Relaxed structures: P63mc InN(10-10) on Cmcm Ta3N5(110)

3 cells of InN(10-10) on 1 of Ta3N5(110), with [0001] along [1-10]; the film is strained by −3.3% and −4.3% in the plane and +3.7% along its normal. The learned potential PET-MAD placed the film on the substrate, for up to three pairs of terminations. DFT then relaxed up to 6 Å on each side of the interface, with the rest of the substrate held and the rest of the film rigid, and the same atoms of each slab alone.

The strained slab of P63mc InN(10-10) alone (48 In and 48 N atoms), relaxed in r2SCAN+rVV10:
96
Lattice="5.4743 0 0 0 10.272 0 0 0 38.4" pbc="T T F"
N 1.02 2.548 7.46
N 1.02 5.972 7.46
N 1.02 9.396 7.46
In 4.469 2.548 7.73
In 4.469 5.972 7.73
In 4.469 9.396 7.73
In 1.554 0.836 8.556
In 1.554 4.26 8.556
In 1.554 7.684 8.556
N 3.677 0.836 8.657
N 3.677 4.26 8.657
N 3.677 7.684 8.657
N 0.971 0.837 10.674
In 4.314 0.836 10.734
N 0.971 4.261 10.674
In 4.314 4.26 10.734
N 0.971 7.685 10.674
In 4.314 7.684 10.734
In 1.55 2.549 11.796
N 3.691 2.548 11.824
In 1.55 5.973 11.796
N 3.691 5.973 11.824
In 1.55 9.397 11.796
N 3.691 9.396 11.824
In 4.297 2.547 13.872
N 0.961 2.55 13.861
N 0.961 5.974 13.861
In 4.297 5.971 13.872
N 0.961 9.398 13.861
In 4.297 9.395 13.872
In 1.559 0.837 14.986
N 3.698 0.837 14.996
In 1.559 4.261 14.986
N 3.698 4.261 14.996
In 1.559 7.685 14.986
N 3.698 7.685 14.996
N 0.961 0.838 17.041
N 0.961 4.262 17.041
N 0.961 7.686 17.041
In 4.297 0.835 17.052
In 4.297 4.259 17.052
In 4.297 7.683 17.052
In 1.559 2.549 18.166
N 3.698 2.549 18.175
In 1.559 5.973 18.166
N 3.698 5.973 18.175
In 1.559 9.397 18.166
N 3.698 9.398 18.175
In 4.297 2.547 20.232
N 0.961 2.55 20.22
N 0.961 5.974 20.22
In 4.297 5.971 20.232
N 0.961 9.398 20.22
In 4.297 9.395 20.232
In 1.559 0.837 21.345
In 1.559 4.261 21.345
In 1.559 7.685 21.345
N 3.698 0.837 21.355
N 3.698 4.261 21.355
N 3.698 7.685 21.355
N 0.961 0.838 23.4
In 4.297 0.835 23.411
N 0.961 4.262 23.4
In 4.297 4.259 23.411
N 0.961 7.686 23.4
In 4.297 7.683 23.411
In 1.559 2.549 24.525
N 3.698 2.549 24.534
In 1.559 5.973 24.525
N 3.698 5.973 24.534
In 1.559 9.397 24.525
N 3.698 9.398 24.534
N 0.948 2.546 26.572
In 4.283 2.545 26.599
N 0.948 5.97 26.572
In 4.283 5.969 26.599
N 0.948 9.394 26.572
In 4.283 9.393 26.599
In 1.575 0.833 27.649
In 1.575 4.257 27.649
In 1.575 7.681 27.649
N 3.706 0.834 27.726
N 3.706 4.258 27.726
N 3.706 7.682 27.726
N 0.937 0.83 29.734
N 0.937 4.254 29.734
N 0.937 7.678 29.734
In 4.291 0.829 29.84
In 4.291 4.253 29.84
In 4.291 7.677 29.84
In 1.746 2.542 30.624
In 1.746 5.966 30.624
In 1.746 9.39 30.624
N 3.755 2.54 30.94
N 3.755 5.964 30.94
N 3.755 9.388 30.94
